Relaxed structures: Pm-3n W(111) on P-1 Fe3Al2Si3(001)

2 cells of W(111) on 3 of Fe3Al2Si3(001), with [10-1] along [110]; the film is strained by −0.3% and −4.1% in the plane and +2.2% along its normal. The learned potential PET-MAD placed the film on the substrate, for up to three pairs of terminations. DFT then relaxed up to 6 Å on each side of the interface, with the rest of the substrate held and the rest of the film rigid, and the same atoms of each slab alone.

The interface (Al48Fe72Si72W64), relaxed in r2SCAN+rVV10:
256
Lattice="3.4 6.1499 0 -10.2671 6.1499 0 0 0 51.84" pbc="T T F"
Al -3.953 2.809 6.52
Al 0.603 2.809 6.52
Al -5.109 8.959 6.52
Fe -1.68 2.778 7.007
Fe -7.392 8.928 7.007
Fe -2.836 8.928 7.007
Si -5.205 4.795 7.339
Si -0.65 4.795 7.339
Si -6.361 10.945 7.339
Fe -7.4 4.819 8.079
Fe -2.844 4.819 8.079
Fe 1.711 4.819 8.079
Al -0.765 1.001 8.209
Al -6.476 7.151 8.209
Al -1.92 7.151 8.209
Si -2.93 2.632 8.875
Si -8.642 8.781 8.875
Si -4.086 8.781 8.875
Fe -5.227 3.541 9.36
Fe -0.671 3.541 9.36
Fe -6.382 9.691 9.36
Si -8.634 5.757 9.616
Si -4.078 5.757 9.616
Si 0.477 5.757 9.616
Si -6.356 5.315 10.118
Si -1.801 5.315 10.118
Si 2.755 5.315 10.118
Fe 0.541 1.337 10.476
Fe -5.171 7.487 10.476
Fe -0.615 7.487 10.476
Si -1.701 2.232 10.957
Si -7.412 8.382 10.957
Si -2.857 8.382 10.957
Al -4.053 3.814 11.429
Al 0.503 3.814 11.429
Al -5.209 9.964 11.429
Fe -7.559 6.224 11.705
Fe -3.003 6.224 11.705
Fe 1.553 6.224 11.705
Si -9.773 6.428 12.517
Si -5.217 6.428 12.517
Si -0.662 6.428 12.517
Fe -2.853 2.206 12.899
Al -6.538 4.413 12.95
Al -1.982 4.413 12.95
Fe -8.565 8.356 12.899
Fe -4.009 8.356 12.899
Al -7.694 10.563 12.95
Al -0.571 2.453 13.621
Al -6.283 8.603 13.621
Al -1.727 8.603 13.621
Fe -4.256 4.66 13.672
Fe 0.299 4.66 13.672
Fe -5.412 10.81 13.672
Si -7.603 6.588 14.054
Si -3.048 6.588 14.054
Si 1.508 6.588 14.054
Fe -9.823 6.785 14.865
Fe -5.267 6.785 14.865
Fe -0.712 6.785 14.865
Al -3.044 3.068 15.136
Al 1.511 3.068 15.136
Al -4.2 9.218 15.136
Si -5.385 4.636 15.649
Si -0.83 4.636 15.649
Si -6.541 10.786 15.649
Fe -7.649 5.513 16.101
Fe -3.093 5.513 16.101
Fe 1.463 5.513 16.101
Si -0.777 1.515 16.465
Si -6.488 7.665 16.465
Si -1.932 7.665 16.465
Si -8.763 7.282 16.903
Si -4.207 7.282 16.903
Si 0.348 7.282 16.903
Fe -1.891 3.284 17.267
Fe -7.602 9.433 17.267
Fe -3.047 9.433 17.267
Si -4.154 4.161 17.719
Si 0.401 4.161 17.719
Si -5.31 10.311 17.719
Al -6.495 5.729 18.232
Al -1.939 5.729 18.232
Al 2.616 5.729 18.232
Fe 0.283 2.012 18.503
Fe -5.428 8.162 18.503
Fe -0.872 8.162 18.503
Si -1.936 2.209 19.314
Si -7.647 8.359 19.314
Si -3.092 8.359 19.314
Fe -5.283 4.137 19.696
Fe -0.728 4.137 19.696
Al -8.968 6.343 19.747
Al -4.412 6.343 19.747
Al 0.143 6.343 19.747
Fe -6.439 10.287 19.696
Al -3.001 4.384 20.419
Al 1.554 4.384 20.419
Al -4.157 10.534 20.419
Fe -6.686 6.59 20.47
Fe -2.131 6.59 20.47
Fe 2.425 6.59 20.47
Si 0.234 2.368 20.851
Si -5.478 8.518 20.851
Si -0.922 8.518 20.851
Fe -1.986 2.566 21.663
Fe -7.697 8.716 21.663
Fe -3.142 8.716 21.663
Al -5.474 4.999 21.933
Al -0.919 4.999 21.933
Al -6.63 11.149 21.933
Si -7.815 6.566 22.447
Si -3.26 6.566 22.447
Si 1.296 6.566 22.447
Fe 0.188 1.294 22.898
Fe -5.523 7.444 22.898
Fe -0.967 7.444 22.898
Si -3.207 3.446 23.262
Si 1.349 3.446 23.262
Si -4.362 9.596 23.262
Si -0.926 3.062 23.701
Si -6.637 9.212 23.701
Si -2.082 9.212 23.701
Fe -4.321 5.214 24.065
Fe 0.235 5.214 24.065
Fe -5.477 11.364 24.065
Si -6.584 6.092 24.516
Si -2.029 6.092 24.516
Si 2.527 6.092 24.516
Al -8.925 7.659 25.03
Al -4.37 7.659 25.03
Al 0.186 7.659 25.03
Fe -2.147 3.942 25.3
Fe -7.858 10.092 25.3
Fe -3.302 10.092 25.3
Si -4.366 4.14 26.112
Si 0.189 4.14 26.112
Si -5.522 10.29 26.112
Al -1.131 2.124 26.544
Fe -7.713 6.067 26.493
Fe -3.158 6.067 26.493
Fe 1.398 6.067 26.493
Al -6.843 8.274 26.544
Al -2.287 8.274 26.544
Al -9.987 6.314 27.216
Al -5.431 6.314 27.216
Al -0.876 6.314 27.216
Fe -3.405 2.371 27.267
Fe 1.151 2.371 27.267
Fe -4.561 8.521 27.267
Si -6.752 4.299 27.648
Si -2.196 4.299 27.648
Si 2.359 4.299 27.648
Fe 0.147 4.492 28.427
Fe -4.432 4.519 28.51
Fe -5.554 10.642 28.456
Al -7.88 6.91 28.746
Al 1.205 6.938 28.703
Al -3.381 6.907 28.756
Si 0.016 2.349 29.203
Si -1.187 8.515 29.203
Si -5.645 8.499 29.303
Fe -2.239 3.243 29.644
Fe -7.943 9.347 29.66
Fe -3.378 9.382 29.762
Si -1.096 5.407 29.966
Si -6.797 11.527 30.016
Si -5.612 5.363 30.23
Si 1.194 4.948 30.415
Si -7.916 4.984 30.563
Si -3.326 4.997 30.583
Fe -1.069 1.045 30.8
Fe -2.16 7.125 30.844
Fe -6.749 7.177 30.92
Si 0.067 7.994 31.157
Si -9.048 7.998 31.281
Si -4.351 8.065 31.447
Al -0.982 3.503 31.679
Al -6.751 9.632 31.862
Fe 0.008 5.777 32.034
Fe -9.291 5.84 32.058
Al -5.492 3.611 32.243
Fe -4.437 5.907 32.317
Si 2.217 5.915 32.678
Si -2.099 5.805 32.982
Si -7.665 6.838 33.097
Fe -1.109 7.821 33.096
Al 1.146 3.656 33.275
Fe -5.647 8.135 33.344
Al -2.287 2.186 33.403
Al -4.463 10.333 33.663
Fe -1.038 4.067 34.053
W 0.201 1.311 34.227
W -3.395 7.556 34.347
W -3.688 4.426 34.389
W -6.972 10.647 34.467
W -5.899 6.048 34.596
W 0.671 6.112 34.627
W -7.713 8.136 35.219
W -0.917 8.15 35.333
W -5.109 8.665 35.919
W -1.653 2.451 35.978
W -6.085 3.987 36.038
W 0.779 3.995 36.007
W -8.599 5.543 35.987
W -1.839 5.506 35.962
W -4.328 6.077 36.7
W 2.517 6.073 36.699
W -6.873 6.627 37.445
W -6.873 9.674 37.448
W 0.822 1.948 37.456
W -3.436 3.51 37.476
W -0.061 6.564 37.484
W -2.645 8.098 37.504
W -0.898 4.02 38.219
W -4.341 10.2 38.235
W -1.747 1.474 38.973
W -5.171 4.544 38.957
W 1.661 4.537 38.955
W -9.445 6.074 38.959
W -2.622 6.067 38.958
W -5.183 7.644 38.969
W -7.741 8.147 39.704
W -0.91 8.145 39.705
W -0.018 2.509 40.461
W -2.604 4.053 40.465
W -6.874 5.6 40.468
W -0.04 5.6 40.468
W -3.452 8.658 40.461
W -6.038 10.203 40.465
W -4.314 6.109 41.193
W 2.519 6.109 41.193
W -2.615 2.003 41.94
W -8.604 6.645 41.937
W -1.77 6.645 41.937
W -6.049 8.153 41.94
W -5.146 3.562 41.952
W 1.687 3.562 41.952
W -0.893 4.063 42.617
W -4.326 10.213 42.617
W -6.018 6.082 43.442
W 0.816 6.082 43.442
W -0.092 1.512 43.468
W -3.402 4.643 43.473
W -3.525 7.662 43.468
W -6.836 10.793 43.473
W -7.757 8.206 44.199
W -0.923 8.206 44.199
W -1.838 2.749 44.831
W -6.168 3.942 44.825
W 0.665 3.942 44.825
W -8.384 5.701 44.847
W -1.55 5.701 44.847
W -5.272 8.899 44.831
W -4.329 6.146 45.364
W 2.504 6.146 45.364

The strained slab of Pm-3n W(111) alone (W64), relaxed in r2SCAN+rVV10:
64
Lattice="3.4 6.1499 0 -10.2671 6.1499 0 0 0 24" pbc="T T F"
W 0.096 1.144 6.625
W -3.775 4.445 6.621
W -5.867 6.299 6.632
W 0.967 6.299 6.632
W -3.337 7.294 6.625
W -7.209 10.595 6.621
W -7.735 8.071 7.22
W -0.901 8.071 7.22
W -1.673 2.485 7.924
W -8.636 5.456 7.909
W -1.803 5.456 7.909
W -5.107 8.635 7.924
W -6.083 4.059 7.952
W 0.751 4.059 7.953
W -4.33 6.046 8.799
W 2.503 6.046 8.799
W 0.833 1.984 9.437
W -6.935 6.566 9.445
W -0.101 6.566 9.445
W -2.6 8.134 9.437
W -3.45 3.457 9.452
W -6.883 9.607 9.452
W -0.908 4.017 10.21
W -4.341 10.167 10.21
W -1.76 1.469 10.948
W -9.452 6.079 10.948
W -2.618 6.079 10.948
W -5.193 7.619 10.948
W -5.176 4.524 10.951
W 1.657 4.524 10.951
W -7.75 8.131 11.696
W -0.917 8.131 11.696
W -0.026 2.497 12.444
W -2.612 4.042 12.448
W -3.46 8.647 12.444
W -6.046 10.191 12.448
W -6.881 5.589 12.45
W -0.048 5.589 12.45
W -4.322 6.098 13.176
W 2.511 6.098 13.176
W -2.623 1.992 13.923
W -5.154 3.551 13.935
W 1.68 3.551 13.935
W -8.611 6.634 13.92
W -1.778 6.634 13.92
W -6.056 8.142 13.923
W -0.901 4.052 14.6
W -4.334 10.202 14.6
W -6.026 6.071 15.425
W 0.808 6.071 15.425
W -0.1 1.501 15.451
W -3.41 4.632 15.456
W -3.533 7.651 15.451
W -6.844 10.782 15.456
W -7.765 8.194 16.182
W -0.931 8.194 16.182
W -1.846 2.738 16.814
W -6.176 3.931 16.808
W 0.657 3.931 16.808
W -8.392 5.69 16.83
W -1.558 5.69 16.83
W -5.279 8.888 16.814
W -4.337 6.135 17.347
W 2.496 6.135 17.347

The interface (Al48Fe72Si72W64), relaxed in r2SCAN+rVV10:
256
Lattice="3.4 6.1499 0 -10.2671 6.1499 0 0 0 51.84" pbc="T T F"
Al -3.953 2.809 6.639
Al 0.603 2.809 6.639
Al -5.109 8.959 6.639
Fe -1.68 2.778 7.126
Fe -7.392 8.928 7.126
Fe -2.836 8.928 7.126
Si -5.205 4.795 7.458
Si -0.65 4.795 7.458
Si -6.361 10.945 7.458
Fe -7.4 4.819 8.199
Fe -2.844 4.819 8.199
Fe 1.711 4.819 8.199
Al -0.765 1.001 8.329
Al -6.476 7.151 8.329
Al -1.92 7.151 8.329
Si -2.93 2.632 8.995
Si -8.642 8.781 8.995
Si -4.086 8.781 8.995
Fe -5.227 3.541 9.479
Fe -0.671 3.541 9.479
Fe -6.382 9.691 9.479
Si -8.634 5.757 9.736
Si -4.078 5.757 9.736
Si 0.477 5.757 9.736
Si -6.356 5.315 10.238
Si -1.801 5.315 10.238
Si 2.755 5.315 10.238
Fe 0.541 1.337 10.596
Fe -5.171 7.487 10.596
Fe -0.615 7.487 10.596
Si -1.701 2.232 11.077
Si -7.412 8.382 11.077
Si -2.857 8.382 11.077
Al -4.053 3.814 11.548
Al 0.503 3.814 11.548
Al -5.209 9.964 11.548
Fe -7.559 6.224 11.825
Fe -3.003 6.224 11.825
Fe 1.553 6.224 11.825
Si -9.773 6.428 12.637
Si -5.217 6.428 12.637
Si -0.662 6.428 12.637
Fe -2.853 2.206 13.018
Fe -8.565 8.356 13.018
Fe -4.009 8.356 13.018
Al -6.538 4.413 13.069
Al -1.982 4.413 13.069
Al -7.694 10.563 13.069
Al -0.571 2.453 13.741
Al -6.283 8.603 13.741
Al -1.727 8.603 13.741
Fe -4.256 4.66 13.792
Fe 0.299 4.66 13.792
Fe -5.412 10.81 13.792
Si -7.603 6.588 14.173
Si -3.048 6.588 14.173
Si 1.508 6.588 14.173
Fe -9.823 6.785 14.985
Fe -5.267 6.785 14.985
Fe -0.712 6.785 14.985
Al -3.044 3.068 15.255
Al 1.511 3.068 15.255
Al -4.2 9.218 15.255
Si -5.385 4.636 15.769
Si -0.83 4.636 15.769
Si -6.541 10.786 15.769
Fe -7.649 5.513 16.22
Fe -3.093 5.513 16.22
Fe 1.463 5.513 16.22
Si -0.777 1.515 16.585
Si -6.488 7.665 16.585
Si -1.932 7.665 16.585
Si -8.763 7.282 17.023
Si -4.207 7.282 17.023
Si 0.348 7.282 17.023
Fe -1.891 3.284 17.387
Fe -7.602 9.433 17.387
Fe -3.047 9.433 17.387
Si -4.154 4.161 17.838
Si 0.401 4.161 17.838
Si -5.31 10.311 17.838
Al -6.495 5.729 18.352
Al -1.939 5.729 18.352
Al 2.616 5.729 18.352
Fe 0.283 2.012 18.622
Fe -5.428 8.162 18.622
Fe -0.872 8.162 18.622
Si -1.936 2.209 19.434
Si -7.647 8.359 19.434
Si -3.092 8.359 19.434
Fe -5.283 4.137 19.816
Fe -0.728 4.137 19.816
Fe -6.439 10.287 19.816
Al -8.968 6.343 19.867
Al -4.412 6.343 19.867
Al 0.143 6.343 19.867
Al -3.001 4.384 20.538
Al 1.554 4.384 20.538
Al -4.157 10.534 20.538
Fe -6.686 6.59 20.589
Fe -2.131 6.59 20.589
Fe 2.425 6.59 20.589
Si 0.234 2.368 20.971
Si -5.478 8.518 20.971
Si -0.922 8.518 20.971
Fe -1.986 2.566 21.782
Fe -7.697 8.716 21.782
Fe -3.142 8.716 21.782
Al -5.474 4.999 22.053
Al -0.919 4.999 22.053
Al -6.63 11.149 22.053
Si -7.815 6.566 22.567
Si -3.26 6.566 22.567
Si 1.296 6.566 22.567
Fe 0.188 1.294 23.018
Fe -5.523 7.444 23.018
Fe -0.967 7.444 23.018
Si -3.207 3.446 23.382
Si 1.349 3.446 23.382
Si -4.362 9.596 23.382
Si -0.926 3.062 23.82
Si -6.637 9.212 23.82
Si -2.082 9.212 23.82
Fe -4.321 5.214 24.185
Fe 0.235 5.214 24.185
Fe -5.477 11.364 24.185
Si -6.584 6.092 24.636
Si -2.029 6.092 24.636
Si 2.527 6.092 24.636
Al -8.925 7.659 25.149
Al -4.37 7.659 25.149
Al 0.186 7.659 25.149
Fe -2.147 3.942 25.42
Fe -7.858 10.092 25.42
Fe -3.302 10.092 25.42
Si -4.366 4.14 26.232
Si 0.189 4.14 26.232
Si -5.522 10.29 26.232
Fe -7.713 6.067 26.613
Fe -3.158 6.067 26.613
Fe 1.398 6.067 26.613
Al -1.131 2.124 26.664
Al -6.843 8.274 26.664
Al -2.287 8.274 26.664
Al -9.987 6.314 27.335
Al -5.431 6.314 27.335
Al -0.876 6.314 27.335
Fe -3.405 2.371 27.387
Fe 1.151 2.371 27.387
Fe -4.561 8.521 27.387
Si -6.752 4.299 27.768
Si -2.196 4.299 27.768
Si 2.359 4.299 27.768
Fe -4.387 4.519 28.584
Fe -5.554 10.638 28.582
Fe 0.127 4.518 28.667
Al -7.913 6.925 28.839
Al 1.218 6.878 28.844
Al -3.343 6.88 28.87
Si -5.705 8.46 29.302
Si -1.234 8.521 29.256
Si -0.015 2.366 29.361
Fe -2.307 3.148 29.803
Fe -7.964 9.384 29.776
Fe -3.342 9.383 29.797
Si -6.74 11.641 30.088
Si -5.596 5.375 30.174
Si -1.027 5.226 30.481
Si -7.859 5.005 30.637
Si -3.311 4.964 30.712
Si 1.286 5.008 30.749
Fe -6.725 7.13 30.903
Fe -0.982 0.961 30.967
Fe -2.213 7.124 31.052
Si -0.077 7.759 31.097
Si -4.382 8.014 31.304
Si -9.031 8.043 31.372
Al -6.62 9.721 31.657
Al -5.258 3.548 32.068
Fe -9.047 5.88 32.278
Fe -4.611 5.881 32.284
Fe 0.287 6.079 32.529
Al -2.044 2.226 32.737
Si -6.753 5.948 32.992
Fe -5.75 8.141 33.003
Al -0.545 4.075 33.202
Si 2.503 5.901 33.169
Fe 0.117 1.805 33.378
Si -2.836 6.618 33.392
Fe -0.982 8.124 33.633
Al -7.949 8.202 33.73
Al -3.9 9.215 33.734
W -3.077 4.087 34.253
W -6.324 10.13 34.273
W -5.546 4.422 34.887
W 1.328 4.342 34.975
W -1.08 5.991 35.038
W -8.108 5.959 35.102
W 1.399 7.227 35.088
W -5.265 7.254 35.058
W 0.485 1.829 35.741
W -2.804 7.935 35.764
W -3.667 2.399 36.424
W -1.195 3.881 36.489
W -3.756 5.383 36.541
W -7.121 8.467 36.482
W -4.596 9.998 36.498
W -7.181 11.518 36.551
W -6.307 5.915 37.278
W 0.547 5.915 37.278
W -1.164 1.843 38.018
W -5.417 3.37 37.966
W 1.41 3.353 37.976
W -8.854 6.453 38.016
W -2.015 6.468 37.982
W -4.581 7.97 37.998
W -2.866 3.898 38.749
W -6.294 10.032 38.739
W -7.137 4.407 39.49
W -0.299 4.42 39.477
W -4.569 5.936 39.496
W 2.259 5.942 39.494
W -7.134 7.494 39.502
W -0.304 7.501 39.492
W 0.569 1.862 40.239
W -2.864 8.012 40.239
W -1.984 2.375 40.998
W -4.565 3.927 40.999
W -8.832 5.467 41.001
W -1.998 5.467 41.001
W -5.417 8.525 40.998
W -7.999 10.077 40.999
W -6.277 5.978 41.714
W 0.556 5.978 41.714
W -0.303 0.386 42.45
W -0.254 3.427 42.471
W -3.737 6.536 42.45
W -8.024 8.011 42.461
W -1.191 8.011 42.461
W -3.687 9.577 42.471
W -2.852 3.934 43.126
W -6.286 10.084 43.126
W -7.947 5.934 43.95
W -1.114 5.934 43.95
W -2.069 1.36 43.986
W -5.366 4.544 43.983
W 1.467 4.544 43.983
W -5.502 7.51 43.986
W 0.532 1.927 44.726
W -2.902 8.076 44.726
W -3.851 2.676 45.273
W -1.312 3.743 45.285
W -3.429 5.562 45.285
W -7.285 8.826 45.273
W -4.746 9.893 45.285
W -6.862 11.712 45.285

The strained slab of Pm-3n W(111) alone (W64), relaxed in r2SCAN+rVV10:
64
Lattice="3.4 6.1499 0 -10.2671 6.1499 0 0 0 24" pbc="T T F"
W -2.922 3.907 6.611
W -6.356 10.056 6.611
W -5.691 4.332 7.134
W 1.142 4.332 7.134
W -8.004 6.124 7.191
W -1.171 6.125 7.191
W -5.383 7.263 7.174
W 1.45 7.262 7.174
W 0.513 1.855 7.796
W -2.921 8.004 7.796
W -3.711 2.372 8.518
W -1.211 3.959 8.548
W -3.833 5.417 8.519
W -7.144 8.522 8.518
W -4.644 10.109 8.548
W -7.267 11.567 8.519
W -6.343 5.968 9.382
W 0.49 5.968 9.382
W -5.469 3.396 10.049
W 1.364 3.396 10.049
W -8.921 6.492 10.046
W -2.087 6.492 10.046
W -1.188 1.89 10.057
W -4.622 8.04 10.057
W -2.917 3.933 10.808
W -6.351 10.083 10.808
W -7.193 4.457 11.55
W -0.36 4.457 11.55
W -4.623 5.981 11.554
W 2.21 5.981 11.554
W -7.192 7.547 11.562
W -0.359 7.547 11.562
W 0.514 1.905 12.298
W -2.92 8.054 12.298
W -2.039 2.417 13.057
W -4.62 3.969 13.058
W -8.887 5.509 13.06
W -2.053 5.509 13.06
W -5.473 8.567 13.057
W -8.054 10.119 13.058
W -6.332 6.02 13.773
W 0.501 6.02 13.773
W -0.358 0.428 14.509
W -0.309 3.469 14.53
W -3.792 6.578 14.509
W -8.08 8.053 14.52
W -1.246 8.053 14.52
W -3.743 9.619 14.53
W -2.907 3.976 15.185
W -6.341 10.126 15.185
W -2.124 1.402 16.044
W -5.421 4.586 16.042
W 1.412 4.586 16.042
W -8.003 5.976 16.009
W -1.169 5.976 16.009
W -5.558 7.552 16.044
W 0.477 1.969 16.785
W -2.957 8.119 16.785
W -3.906 2.718 17.332
W -1.367 3.785 17.344
W -3.484 5.604 17.343
W -7.34 8.868 17.332
W -4.801 9.935 17.344
W -6.917 11.754 17.343
